Relaxed structures from a DFT study of the I2 stacking fault on (0001) in a random wurtzite Ga0.917Sc0.083N alloy

They can include metastable forms and reference structures, such as a clean host or a free molecule. Learned potentials proposed many of the starting structures, and made any amorphous part.

The alloy (Ga66N72Sc6), relaxed in r2SCAN:
144
Lattice="9.6379 -5.5645 0 0 11.1289 0 -1.6063 -0.9274 15.6208" pbc="T T T"
Ga 4.823 -2.764 0.335
Ga 8.036 -2.775 0.347
Ga -0.008 -0.001 0.317
Ga 3.185 -0.019 0.318
Ga 6.449 -0.016 0.335
Ga 1.569 2.773 0.32
Sc 4.789 2.773 0.294
Ga 8.08 2.755 0.308
Ga 0.011 5.561 0.331
Ga 3.212 5.593 0.314
Ga 6.435 5.612 0.315
Ga 1.618 8.348 0.348
N 4.824 -2.76 2.29
N 8.042 -2.76 2.301
N -0.005 0.013 2.277
N 3.201 -0.001 2.279
N 6.431 0.003 2.308
N 4.742 2.739 2.348
N 8.119 2.719 2.258
N 1.591 2.778 2.284
N 0.011 5.545 2.293
N 3.228 5.557 2.277
N 6.427 5.663 2.265
N 1.634 8.344 2.326
Ga 8.036 -4.603 2.931
Ga 6.433 -1.853 2.939
Ga 3.243 -1.835 2.926
Ga 1.603 0.928 2.926
Ga 0.005 3.702 2.934
Ga 1.62 6.461 2.913
Ga 4.815 6.523 2.926
Ga 0.01 9.286 2.904
Ga 4.801 0.902 2.952
Ga 8.059 0.904 2.953
Ga 3.177 3.705 2.951
Sc 6.441 3.719 2.957
N -0.093 9.343 4.844
N 8.011 -4.621 4.894
N 6.443 -1.857 4.898
N 3.31 -1.797 4.866
N 1.603 0.923 4.886
N 4.823 0.936 4.909
N 8.038 0.927 4.949
N 0 3.673 4.884
N 3.203 3.691 4.909
N 1.623 6.38 4.85
N 4.812 6.497 4.891
N 6.391 3.732 5.007
Ga 4.841 -2.779 5.534
Ga 8.036 -2.782 5.533
Ga -0.025 0.031 5.527
Ga 3.22 0.019 5.535
Ga 6.399 -0.017 5.544
Ga 1.604 2.768 5.54
Ga 8.012 2.828 5.545
Ga 0.033 5.506 5.513
Ga 3.229 5.534 5.54
Sc 1.604 8.347 5.486
Ga 4.801 2.778 5.558
Ga 6.414 5.594 5.571
N 4.792 -2.806 7.494
N 8.043 -2.782 7.487
N 6.321 -0.058 7.507
N 0.002 0.024 7.487
N 3.176 -0.009 7.489
N 1.62 2.759 7.497
N 4.81 2.782 7.51
N 8.041 2.914 7.478
N 0.123 5.489 7.452
N 3.241 5.555 7.503
N 6.416 5.602 7.525
N 1.598 8.345 7.562
Ga 8.037 -4.629 8.138
Ga 3.208 -1.851 8.147
Ga 6.407 -1.911 8.116
Ga 1.597 0.925 8.141
Ga 4.755 0.93 8.131
Sc 8.066 0.937 8.052
Ga 0.026 3.68 8.138
Ga 3.207 3.703 8.139
Ga 6.411 3.74 8.127
Ga 1.642 6.479 8.145
Ga 4.813 6.493 8.167
Ga 0.009 9.318 8.159
N 8.044 -4.656 10.089
N 6.433 -1.977 10.053
N 3.211 -1.841 10.103
N 1.577 0.93 10.099
N 4.71 0.981 10.073
N 8.123 0.974 10.111
N -0.004 3.706 10.101
N 3.189 3.714 10.093
N 6.422 3.694 10.09
N 1.615 6.498 10.096
N 4.81 6.472 10.144
N 0.009 9.292 10.112
Ga 4.809 -2.779 10.727
Ga 8.04 -2.818 10.737
Ga -0.006 -0.003 10.744
Ga 3.171 0.014 10.745
Sc 6.416 -0.01 10.703
Ga 1.597 2.777 10.74
Ga 4.793 2.804 10.732
Ga 8.051 2.802 10.75
Ga 3.181 5.549 10.726
Ga 6.453 5.541 10.722
Ga 1.608 8.349 10.735
Ga 0.031 5.563 10.752
N 8.032 -2.791 12.704
N 4.822 -2.653 12.669
N 0.001 -0.018 12.691
N 3.202 0.029 12.707
N 1.592 2.764 12.7
N 4.816 2.785 12.699
N 8.048 2.767 12.711
N 3.111 5.522 12.658
N 6.523 5.501 12.664
N -0.002 5.552 12.71
N 1.611 8.351 12.703
N 6.451 0.013 12.768
Ga 8.055 -4.651 13.339
Ga 3.204 -1.816 13.341
Ga 1.576 0.915 13.32
Ga 4.835 0.924 13.341
Ga 0 3.703 13.343
Ga 3.19 3.709 13.316
Ga 6.445 3.682 13.338
Ga 1.581 6.494 13.345
Sc 4.821 6.501 13.274
Ga 0.001 9.268 13.345
Ga 6.444 -1.832 13.363
Ga 8.055 0.925 13.355
N 4.827 -4.596 15.348
N 8.007 -4.642 15.301
N 6.445 -1.866 15.322
N 3.212 -1.839 15.309
N 1.494 0.869 15.261
N 4.9 0.882 15.291
N 0.006 3.705 15.307
N 6.421 3.7 15.307
N 3.217 3.811 15.266
N -1.559 6.481 15.312
N 1.608 6.517 15.311
N -0.017 9.256 15.31

The alloy (Ga66N72Sc6), relaxed in r2SCAN:
144
Lattice="9.6379 -5.5645 0 0 11.1289 0 0 1.8548 15.6191" pbc="T T T"
Ga 8.047 -2.734 0.321
Ga 3.221 -0.004 0.343
Ga 6.433 0.012 0.322
Ga 1.597 2.785 0.324
Ga 4.786 2.761 0.327
Ga 8.058 2.763 0.337
Sc 6.401 5.535 0.303
Ga 0.001 5.573 0.329
Ga 3.175 5.555 0.316
Ga 1.618 8.345 0.336
Ga 4.818 8.373 0.329
Ga 0.049 11.101 0.301
N 8.04 -2.672 2.267
N 3.237 -0.005 2.322
N 6.434 0.017 2.28
N 1.601 2.796 2.281
N 4.805 2.779 2.285
N 8.036 2.785 2.31
N 0.006 5.587 2.288
N 3.196 5.559 2.281
N 1.616 8.33 2.296
N 4.829 8.342 2.289
N 0.084 11.067 2.253
N 6.349 5.517 2.356
Ga 6.421 -1.824 2.928
Ga 1.615 0.939 2.902
Ga 4.85 0.943 2.921
Ga 8.038 0.929 2.937
Ga 0.007 3.749 2.934
Ga 3.208 3.711 2.928
Ga 1.608 6.484 2.928
Ga 3.223 9.245 2.919
Ga 6.406 3.681 2.958
Ga 4.783 6.487 2.952
Sc 8.046 6.508 2.954
Ga 0.024 9.253 2.953
N 1.513 0.997 4.843
N 6.419 -1.849 4.893
N 9.618 -1.836 4.896
N 8.049 0.925 4.896
N 4.918 0.984 4.862
N 3.21 3.706 4.887
N 6.429 3.718 4.911
N 1.605 6.456 4.88
N 4.809 6.475 4.91
N 3.229 9.165 4.856
N 0.006 9.276 4.949
N 7.998 6.517 5.005
Sc 3.21 0.002 5.488
Ga 6.448 0.003 5.535
Ga 1.582 2.813 5.526
Ga 4.826 2.8 5.533
Ga 8.005 2.766 5.543
Ga 0.004 5.566 5.534
Ga 3.209 5.552 5.54
Ga 9.618 5.612 5.546
Ga 1.638 8.289 5.513
Ga 4.835 8.317 5.542
Ga 8.021 -2.751 5.573
Ga 6.408 5.562 5.558
N 8.022 -2.744 7.528
N 6.399 -0.024 7.496
N 7.927 2.724 7.503
N 1.608 2.806 7.485
N 4.783 2.773 7.486
N 3.226 5.542 7.497
N 0.011 5.564 7.488
N 6.417 5.564 7.51
N 1.729 8.272 7.452
N 4.848 8.337 7.506
N 0.01 11.261 7.48
N 3.204 -0.004 7.564
Ga 4.814 0.932 8.146
Ga 8.014 0.874 8.116
Ga 0.008 3.717 8.14
Ga 3.204 3.706 8.138
Ga 6.362 3.712 8.13
Ga 1.63 6.463 8.137
Ga 4.813 6.485 8.14
Ga 8.017 6.523 8.128
Sc 0.033 9.283 8.05
Ga 3.249 9.258 8.148
Ga 6.419 -1.854 8.171
Ga 1.617 0.974 8.16
N 8.04 0.812 10.051
N 1.622 0.949 10.113
N 4.816 0.945 10.099
N 0.018 3.689 10.092
N 3.186 3.709 10.094
N 6.317 3.763 10.072
N 1.599 6.489 10.097
N 4.793 6.492 10.094
N 8.031 6.476 10.091
N 0.089 9.318 10.108
N 3.223 9.274 10.101
N 6.415 -1.875 10.153
Ga 8.064 -2.806 10.723
Ga 3.219 0 10.731
Ga 6.414 0.01 10.718
Ga 4.778 2.8 10.749
Sc 8.019 2.778 10.714
Ga 0.006 5.529 10.734
Ga 3.195 5.553 10.731
Ga 6.399 5.586 10.733
Ga 4.787 8.323 10.738
Ga 0.028 11.146 10.74
Ga 1.609 2.783 10.756
Ga 1.634 8.345 10.754
N 8.136 -2.845 12.667
N 3.231 -0.007 12.697
N 9.626 -0.008 12.699
N 6.428 0.148 12.654
N 1.626 2.772 12.711
N 4.808 2.816 12.711
N 3.172 5.534 12.681
N 6.422 5.576 12.7
N 1.595 8.334 12.713
N 4.72 8.283 12.679
N 0.04 11.113 12.694
N 8.039 2.822 12.784
Sc 6.43 -1.826 13.248
Ga 1.63 0.919 13.336
Ga 4.811 0.97 13.338
Ga 8.044 0.969 13.35
Ga 0.03 3.697 13.343
Ga 1.593 6.483 13.336
Ga 4.764 6.451 13.311
Ga 8.077 6.455 13.317
Ga 3.188 9.266 13.346
Ga 3.202 3.708 13.354
Ga 6.418 3.729 13.365
Ga 0.016 9.282 13.362
N 6.434 -1.767 15.319
N 1.65 0.912 15.294
N 4.822 0.95 15.307
N 8.041 0.958 15.299
N -0.001 3.703 15.308
N 3.191 3.691 15.316
N 6.419 3.727 15.326
N 4.704 6.427 15.254
N 8.124 6.436 15.27
N 1.579 6.486 15.298
N 0.025 9.271 15.323
N 3.219 9.273 15.311

The alloy (Ga66N72Sc6), relaxed in r2SCAN:
144
Lattice="9.6379 -5.5645 0 0 11.1289 0 1.6063 -0.9274 15.6216" pbc="T T T"
Ga 9.646 -5.513 0.295
Ga 8.046 -2.772 0.347
Ga 3.204 0.003 0.322
Ga 6.397 -0.022 0.318
Ga 9.668 -0.014 0.337
Ga 1.602 2.791 0.324
Ga 4.776 2.772 0.328
Sc 8.008 2.763 0.281
Ga 3.22 5.56 0.323
Ga 6.425 5.581 0.335
Ga 1.661 8.327 0.312
Ga 4.823 -2.781 0.361
N 9.638 -5.456 2.246
N 4.838 -2.783 2.338
N 8.049 -2.762 2.298
N 3.205 0.014 2.28
N 6.413 -0.004 2.279
N 9.646 0.005 2.31
N 7.955 2.738 2.338
N 1.609 2.806 2.283
N 4.799 2.776 2.289
N 3.22 5.546 2.287
N 6.439 5.547 2.292
N 1.693 8.29 2.262
Ga 8.027 -4.608 2.928
Ga 3.219 -1.839 2.913
Ga 6.458 -1.838 2.924
Ga 9.649 -1.848 2.943
Ga 4.815 0.925 2.928
Ga 8.014 0.902 2.95
Ga 1.608 0.966 2.924
Ga 3.212 3.702 2.928
Sc 9.65 3.727 2.95
Ga 4.83 6.458 2.915
Ga 6.39 3.697 2.955
Ga 1.633 6.473 2.953
N 8.027 -4.634 4.892
N 9.658 -1.856 4.9
N 3.119 -1.785 4.851
N 6.525 -1.798 4.864
N 1.585 0.946 4.889
N 4.817 0.921 4.886
N 8.036 0.936 4.906
N 3.21 3.673 4.88
N 6.418 3.687 4.91
N 4.835 6.378 4.852
N 1.614 6.493 4.949
N 9.604 3.733 5.002
Ga 8.056 -2.779 5.533
Ga 3.187 0.032 5.526
Ga 6.434 0.017 5.534
Ga 9.613 -0.015 5.544
Ga 1.611 2.783 5.534
Ga 4.816 2.768 5.538
Ga 3.245 5.506 5.515
Ga 6.442 5.532 5.538
Sc 4.817 8.346 5.485
Ga 1.585 8.393 5.546
Ga 9.629 -5.535 5.571
Ga 8.015 2.777 5.558
N 9.63 -5.527 7.525
N 8.007 -2.806 7.492
N 9.534 -0.058 7.506
N 3.214 0.025 7.485
N 6.389 -0.01 7.489
N 1.617 2.783 7.488
N 4.833 2.76 7.493
N 8.024 2.781 7.51
N 3.335 5.49 7.454
N 6.454 5.554 7.5
N 1.615 8.477 7.48
N 4.81 8.343 7.562
Ga 6.422 -1.854 8.145
Ga 9.619 -1.909 8.118
Ga 1.615 0.936 8.138
Ga 4.809 0.926 8.137
Ga 7.969 0.929 8.132
Ga 3.24 3.679 8.136
Ga 6.42 3.703 8.138
Ga 9.624 3.741 8.128
Sc 1.64 6.501 8.056
Ga 4.858 6.476 8.145
Ga 3.222 -1.809 8.159
Ga 8.025 6.493 8.164
N 9.643 -1.971 10.056
N 3.224 -1.833 10.114
N 6.424 -1.847 10.099
N 1.626 0.913 10.089
N 4.789 0.932 10.093
N 7.922 0.978 10.075
N 3.212 3.705 10.098
N 6.402 3.711 10.091
N 9.635 3.697 10.091
N 1.695 6.537 10.117
N 4.835 6.492 10.098
N 8.02 6.473 10.138
Ga 9.666 -5.578 10.711
Ga 4.821 -2.784 10.732
Ga 8.021 -2.783 10.731
Ga 6.376 0.008 10.734
Sc 9.624 -0.007 10.719
Ga 1.615 2.753 10.733
Ga 4.812 2.775 10.742
Ga 8.004 2.804 10.731
Ga 6.401 5.542 10.736
Ga 3.248 5.561 10.744
Ga 1.627 8.369 10.748
Ga 3.213 0.003 10.753
N 9.74 -5.602 12.645
N 8.033 -2.662 12.677
N 3.228 -0.005 12.708
N 6.392 0.009 12.686
N 1.605 2.792 12.697
N 4.806 2.763 12.703
N 8.03 2.787 12.698
N 3.218 5.549 12.697
N 6.341 5.502 12.676
N 1.624 8.338 12.709
N 4.82 8.338 12.699
N 9.641 0.029 12.793
Sc 8.039 -4.633 13.304
Ga 3.219 -1.857 13.343
Ga 6.406 -1.83 13.339
Ga 1.637 0.934 13.327
Ga 4.808 0.926 13.348
Ga 7.991 0.922 13.33
Ga 3.215 3.706 13.341
Ga 6.405 3.682 13.344
Ga 9.66 3.712 13.311
Ga 1.641 6.486 13.341
Ga 4.806 6.481 13.338
Ga 9.651 -1.824 13.368
N 6.404 -1.873 15.308
N 9.644 -1.849 15.329
N 4.789 0.924 15.306
N 7.909 0.87 15.269
N 1.613 0.965 15.282
N 3.229 3.702 15.303
N 6.43 3.702 15.31
N 9.642 3.807 15.264
N 1.71 6.446 15.292
N 4.861 6.48 15.298
N 3.212 9.27 15.308
N 8.035 -4.616 15.389

The alloy (Ga66N72Sc6), relaxed in r2SCAN:
144
Lattice="9.6379 -5.5645 0 0 11.1289 0 0 -1.8548 15.6197" pbc="T T T"
Sc 6.399 3.734 0.234
Ga 8.062 -4.617 0.339
Ga 6.431 -1.858 0.331
Ga 3.222 -1.849 0.316
Ga 1.62 0.927 0.318
Ga 4.811 0.897 0.328
Ga 8.047 0.876 0.305
Ga 0.002 3.703 0.335
Ga 3.169 3.714 0.311
Ga 1.598 6.493 0.33
Ga 4.782 6.518 0.332
Ga 0.056 9.302 0.29
N 0.082 9.337 2.231
N 8.037 -4.637 2.301
N 3.237 -1.85 2.279
N 6.437 -1.859 2.283
N 8.043 0.826 2.264
N 1.623 0.929 2.278
N 4.821 0.922 2.291
N 0.01 3.691 2.301
N 3.191 3.695 2.266
N 6.338 3.762 2.304
N 1.604 6.488 2.298
N 4.798 6.507 2.293
Ga 4.841 -2.769 2.913
Ga 8.035 -2.783 2.933
Ga 0.02 0.021 2.924
Ga 3.217 -0.003 2.926
Ga 6.423 -0.021 2.926
Ga 1.609 2.766 2.921
Ga 4.786 2.78 2.933
Sc 8.037 2.787 2.93
Ga 3.212 5.538 2.906
Ga 6.404 5.594 2.939
Ga 1.623 8.367 2.894
Ga 0.011 5.534 2.952
N 3.229 5.462 4.849
N 1.528 8.406 4.841
N 9.619 -5.551 4.889
N 8.045 -2.78 4.894
N 4.903 -2.73 4.86
N 3.209 -0.005 4.886
N 6.43 0.019 4.89
N 1.607 2.744 4.875
N 4.813 2.758 4.897
N 0.006 5.565 4.95
N 6.42 5.576 4.902
N 8 2.804 4.993
Ga 6.444 -3.701 5.535
Ga 1.584 -0.902 5.524
Ga 4.83 -0.908 5.526
Ga 8.002 -0.938 5.541
Ga 3.212 1.84 5.537
Ga 0.002 1.855 5.528
Ga 9.62 1.903 5.541
Ga 1.64 4.579 5.509
Ga 4.834 4.603 5.534
Sc 3.211 7.416 5.524
Ga 6.411 1.854 5.561
Ga 8.021 4.663 5.568
N 1.729 4.562 7.449
N 6.398 -3.732 7.494
N 7.924 -0.984 7.505
N 1.61 -0.904 7.484
N 4.787 -0.936 7.484
N 3.229 1.833 7.495
N 0.01 1.855 7.482
N 6.418 1.856 7.511
N 4.846 4.624 7.501
N 8.023 4.672 7.523
N 0.009 7.554 7.478
N 3.205 7.416 7.587
Sc 0.034 5.574 8.046
Ga 8.013 -2.837 8.114
Ga 0.008 0.007 8.133
Ga 3.206 -0.003 8.134
Ga 6.363 0.006 8.135
Ga 1.631 2.753 8.132
Ga 4.815 2.775 8.143
Ga 8.017 2.813 8.133
Ga 3.249 5.543 8.15
Ga 4.82 -2.775 8.151
Ga 6.419 5.565 8.16
Ga 1.613 8.395 8.165
N 8.038 -2.902 10.051
N 4.821 -2.768 10.102
N 0.019 -0.018 10.084
N 3.187 0.003 10.09
N 6.317 0.058 10.081
N 1.601 2.781 10.094
N 4.797 2.784 10.101
N 8.026 2.768 10.099
N 6.416 5.544 10.136
N 0.09 5.612 10.106
N 3.221 5.565 10.099
N 1.618 8.372 10.116
Ga 6.416 -3.712 10.725
Ga 4.776 -0.914 10.741
Sc 8.022 -0.937 10.707
Ga 0.009 1.82 10.73
Ga 3.197 1.847 10.732
Ga 4.79 4.622 10.73
Ga 8.062 4.623 10.715
Ga 0.025 7.439 10.744
Ga 3.217 7.42 10.726
Ga 1.609 -0.921 10.751
Ga 6.399 1.878 10.754
Ga 1.633 4.636 10.751
N 9.637 -3.718 12.692
N 6.427 -3.595 12.667
N 1.631 -0.927 12.703
N 4.803 -0.909 12.696
N 3.178 1.834 12.686
N 6.421 1.864 12.745
N 1.591 4.627 12.709
N 4.715 4.595 12.664
N 8.14 4.594 12.654
N 0.034 7.407 12.7
N 3.224 7.415 12.689
N 8.047 -0.914 12.775
Ga 4.811 -2.754 13.334
Ga 0.039 -0.006 13.343
Ga 3.212 0.003 13.348
Ga 6.419 -0.026 13.347
Ga 1.593 2.779 13.342
Ga 4.751 2.781 13.316
Ga 8.089 2.781 13.32
Ga 3.178 5.564 13.343
Sc 6.428 5.561 13.293
Ga 1.63 8.352 13.328
Ga 8.047 -2.77 13.351
Ga 0.011 5.57 13.359
N 1.651 -2.765 15.278
N 4.823 -2.8 15.297
N 8.043 -2.824 15.299
N 6.424 -0.111 15.291
N 0.023 0.012 15.307
N 3.222 0.003 15.304
N 1.575 2.789 15.303
N 8.137 2.843 15.264
N 4.686 2.853 15.253
N 0.003 5.574 15.32
N 3.187 5.585 15.305
N 6.424 5.553 15.37

The alloy (Ga66N72Sc6), relaxed in r2SCAN:
144
Lattice="9.6379 -5.5645 0 0 11.1289 0 1.6063 0.9274 15.6204" pbc="T T T"
Ga 8.036 -4.601 0.314
Ga 6.417 -1.85 0.332
Ga 9.636 -1.858 0.33
Ga 1.629 0.946 0.288
Ga 4.812 0.903 0.319
Ga 8.049 0.898 0.305
Ga 3.181 3.715 0.318
Sc 6.426 3.717 0.275
Ga 1.604 6.489 0.331
Ga 4.784 6.511 0.32
Ga 0.044 9.259 0.312
Ga 3.21 9.275 0.328
N 1.683 0.988 2.227
N 9.634 -1.856 2.292
N 6.41 -1.831 2.291
N 4.838 0.933 2.281
N 8.048 0.917 2.267
N 9.654 3.61 2.268
N 3.223 3.712 2.28
N 1.617 6.473 2.297
N 4.796 6.48 2.275
N 7.945 6.546 2.265
N 3.211 9.273 2.297
N 6.432 3.709 2.359
Ga 8.007 -2.756 2.929
Ga 3.224 0.022 2.895
Ga 6.448 0.019 2.909
Ga 9.643 -0.003 2.928
Ga 1.619 2.802 2.921
Ga 4.819 2.78 2.941
Ga 8.036 2.754 2.938
Ga 3.214 5.549 2.923
Ga 6.395 5.574 2.943
Sc 9.638 5.572 2.918
Ga 4.822 8.327 2.905
Ga 1.621 8.315 2.952
N 3.13 0.059 4.841
N 4.836 8.249 4.848
N 8.025 -2.776 4.893
N 9.654 -0.001 4.891
N 6.511 0.054 4.857
N 1.584 2.794 4.887
N 4.81 2.773 4.898
N 8.044 2.794 4.9
N 3.214 5.526 4.877
N 6.424 5.551 4.904
N 1.614 8.345 4.95
N 9.604 5.586 4.983
Sc 4.817 -0.926 5.523
Ga 8.051 -0.922 5.529
Ga 9.614 1.838 5.546
Ga 3.185 1.879 5.529
Ga 6.437 1.874 5.528
Ga 1.61 4.635 5.527
Ga 4.822 4.623 5.537
Ga 3.249 7.362 5.509
Ga 6.44 7.392 5.541
Ga 1.585 10.249 5.537
Ga 9.625 -3.685 5.566
Ga 8.018 4.635 5.56
N 3.338 7.345 7.449
N 9.629 -3.674 7.523
N 8.005 -0.951 7.49
N 6.394 1.846 7.485
N 9.534 1.796 7.508
N 3.214 1.878 7.487
N 1.618 4.636 7.482
N 4.837 4.617 7.494
N 8.026 4.638 7.509
N 6.453 7.41 7.505
N 1.614 10.336 7.474
N 4.81 -0.929 7.586
Sc 1.642 8.358 8.046
Ga 9.62 -0.057 8.113
Ga 1.614 2.79 8.136
Ga 4.812 2.78 8.134
Ga 7.97 2.788 8.133
Ga 3.239 5.535 8.131
Ga 6.423 5.558 8.141
Ga 9.624 5.595 8.132
Ga 8.026 -2.781 8.164
Ga 3.218 0.048 8.165
Ga 6.426 0.006 8.15
Ga 4.856 8.328 8.152
N 9.644 -0.122 10.05
N 8.022 -2.803 10.142
N 3.224 0.024 10.117
N 6.426 0.012 10.101
N 1.625 2.764 10.088
N 4.792 2.785 10.091
N 7.924 2.841 10.078
N 9.634 5.549 10.097
N 3.207 5.562 10.092
N 6.405 5.566 10.098
N 4.828 8.348 10.101
N 1.698 8.394 10.105
Ga 9.669 -3.727 10.717
Ga 4.822 -0.926 10.73
Ga 8.022 -0.927 10.727
Sc 9.629 1.845 10.703
Ga 6.383 1.868 10.738
Ga 1.615 4.603 10.732
Ga 4.806 4.631 10.731
Ga 3.241 7.417 10.749
Ga 6.395 7.402 10.731
Ga 1.631 10.221 10.745
Ga 3.216 1.859 10.754
Ga 8.007 4.661 10.751
N 9.747 -3.758 12.656
N 4.825 -0.931 12.695
N 8.031 -0.806 12.668
N 3.238 1.852 12.709
N 6.411 1.872 12.691
N 1.603 4.633 12.695
N 4.789 4.62 12.684
N 8.032 4.647 12.737
N 3.2 7.406 12.706
N 6.318 7.371 12.665
N 1.639 10.187 12.7
N 9.653 1.867 12.769
Sc 8.031 -2.782 13.275
Ga 3.229 0 13.341
Ga 6.412 0.03 13.337
Ga 1.642 2.778 13.338
Ga 4.824 2.789 13.337
Ga 8.026 2.76 13.341
Ga 3.203 5.56 13.343
Ga 6.368 5.556 13.323
Ga 9.696 5.558 13.327
Ga 1.619 8.346 13.349
Ga 4.784 8.345 13.343
Ga 9.65 0.018 13.358
N 8.013 -2.777 15.345
N 3.237 0.009 15.302
N 6.414 -0.014 15.301
N 9.642 -0.029 15.313
N 8.031 2.675 15.281
N 1.62 2.798 15.298
N 4.838 2.795 15.287
N 3.189 5.567 15.306
N 6.321 5.619 15.264
N 9.748 5.621 15.276
N 1.616 8.34 15.302
N 4.794 8.364 15.304

The alloy (Ga66N72Sc6), relaxed in r2SCAN:
144
Lattice="9.6379 -5.5645 0 0 11.1289 0 -1.6063 0.9274 15.6191" pbc="T T T"
Sc 6.429 3.691 0.25
Ga 8.08 -4.599 0.303
Ga 3.209 -1.851 0.318
Ga 6.421 -1.856 0.342
Ga 1.62 0.933 0.315
Ga 4.813 0.893 0.317
Ga 8.044 0.896 0.324
Ga 0.008 3.706 0.325
Ga 3.179 3.717 0.324
Ga 1.598 6.489 0.312
Ga 4.764 6.527 0.315
Ga 0.034 9.284 0.329
N 8.119 -4.575 2.241
N 3.199 -1.837 2.28
N 6.419 -1.846 2.302
N 1.631 0.933 2.277
N 4.829 0.919 2.274
N 8.042 0.915 2.296
N 6.437 3.627 2.327
N 0.015 3.714 2.284
N 3.212 3.707 2.288
N 1.587 6.478 2.265
N 4.712 6.546 2.263
N 0.003 9.275 2.3
Ga 4.793 -2.756 2.928
Ga 8.047 -2.755 2.923
Ga 0.019 0.023 2.899
Ga 3.233 0.012 2.909
Ga 6.43 0.005 2.932
Ga 1.609 2.779 2.927
Ga 4.811 2.76 2.936
Ga 0.003 5.553 2.919
Ga 3.177 5.564 2.927
Sc 6.42 5.594 2.936
Ga 1.613 8.322 2.901
Ga 8.049 2.757 2.966
N -0.078 0.059 4.845
N 1.627 8.242 4.845
N 4.814 -2.778 4.893
N 8.012 -2.767 4.889
N 3.296 0.048 4.857
N 6.44 0.003 4.893
N 1.603 2.774 4.886
N 4.817 2.793 4.898
N 0.004 5.526 4.874
N 3.212 5.54 4.892
N 8.045 2.779 4.962
N 6.391 5.591 4.997
Ga 4.838 -0.923 5.529
Ga 8.036 -0.926 5.527
Ga 6.396 1.843 5.543
Ga -0.024 1.881 5.524
Ga 3.22 1.868 5.53
Ga 1.609 4.621 5.534
Ga 8.012 4.687 5.54
Ga 0.041 7.359 5.512
Ga 3.23 7.384 5.534
Sc 1.604 10.195 5.525
Ga 6.415 -3.68 5.573
Ga 4.805 4.632 5.561
N 6.417 -3.672 7.527
N 4.791 -0.951 7.49
N 8.043 -0.926 7.482
N 3.179 1.844 7.487
N 6.317 1.798 7.507
N 0.003 1.879 7.484
N 1.624 4.615 7.492
N 4.812 4.637 7.511
N 8.039 4.773 7.477
N 0.127 7.343 7.451
N 3.241 7.406 7.501
N 1.598 10.197 7.588
Sc 8.067 2.792 8.04
Ga 8.04 -2.774 8.135
Ga 6.406 -0.056 8.111
Ga 1.599 2.78 8.134
Ga 4.755 2.787 8.135
Ga 0.027 5.534 8.132
Ga 3.21 5.557 8.142
Ga 6.41 5.596 8.133
Ga 0.006 0.049 8.163
Ga 3.214 0.004 8.151
Ga 1.645 8.325 8.153
Ga 4.812 8.348 8.163
N 6.431 -0.122 10.048
N 8.051 -2.8 10.087
N 0.011 0.025 10.114
N 3.215 0.012 10.103
N 1.58 2.786 10.09
N 4.71 2.84 10.081
N 8.122 2.83 10.1
N 6.42 5.55 10.099
N -0.004 5.561 10.094
N 3.192 5.566 10.099
N 1.616 8.347 10.102
N 4.809 8.326 10.14
Ga 6.455 -3.725 10.717
Ga 8.04 -0.96 10.729
Ga 1.609 -0.925 10.727
Ga 4.81 -0.929 10.729
Sc 6.418 1.844 10.701
Ga 3.168 1.867 10.739
Ga 1.594 4.629 10.734
Ga 8.057 4.656 10.742
Ga 0.025 7.418 10.748
Ga 3.184 7.401 10.733
Ga 0.005 1.858 10.751
Ga 4.793 4.66 10.753
N 6.534 -3.754 12.656
N 1.611 -0.927 12.69
N 8.028 -0.929 12.691
N 4.821 -0.811 12.671
N 0.029 1.85 12.703
N 3.194 1.87 12.693
N 1.578 4.617 12.689
N 4.817 4.645 12.743
N 8.064 4.623 12.698
N -0.019 7.408 12.705
N 3.108 7.372 12.669
N 6.444 1.865 12.767
Sc 4.821 -2.784 13.291
Ga 8.077 -2.784 13.327
Ga 0.014 0.002 13.341
Ga 3.201 0.026 13.335
Ga 1.607 2.785 13.349
Ga 4.814 2.751 13.334
Ga -0.01 5.56 13.337
Ga 3.153 5.558 13.329
Ga 6.483 5.56 13.323
Ga 1.567 8.348 13.33
Ga 6.439 0.018 13.362
Ga 8.039 2.788 13.358
N 0.02 0.011 15.301
N 3.206 -0.022 15.298
N 6.433 -0.029 15.32
N 4.818 2.653 15.269
N -1.568 2.805 15.279
N 1.618 2.787 15.306
N 8.029 2.791 15.319
N -0.02 5.568 15.295
N 3.108 5.622 15.275
N 6.532 5.624 15.269
N 1.57 8.373 15.283
N 4.813 8.342 15.367
